Relaxed surfaces of CuGaTe2 (I-42d)

Miller indices refer to the conventional cell with roughly a = 6.0 Å, c = 11.9 Å. A slab's termination, or an adsorbate's site, needn't be the most stable one. Unless it was free, the lattice is the bulk crystal's, which may come from another functional.

A (101) slab (6 Cu, 6 Ga and 12 Te atoms), relaxed in r2SCAN+rVV10 with the first 10 atoms held:
24
Lattice="5.9973 0 0 -2.9986 6.6923 0 0 0 29.7373" pbc="T T F"
Te 1.499 5.983 11.884
Cu 2.999 4.005 12.492
Te 1.57 1.996 13.162
Cu 0 6.679 13.832
Te -1.499 4.702 14.439
Ga 0 2.661 15.172
Te 4.428 0.653 15.843
Ga 2.999 5.336 16.513
Te 1.499 3.295 17.246
Cu 2.999 1.318 17.853
Te 1.066 4.565 7.439
Cu 2.959 5.837 8.224
Cu 2.631 3.185 8.81
Te 1.581 0.755 9.101
Ga 0.102 5.352 9.729
Te 4.458 3.388 10.495
Ga -0.004 1.324 11.149
Te -1.438 5.99 18.528
Cu 0.081 4.052 19.258
Te 4.591 2.007 19.728
Ga 2.994 6.58 20.578
Ga 2.585 2.46 21.264
Te 1.351 4.7 21.395
Te 1.497 0.588 22.573
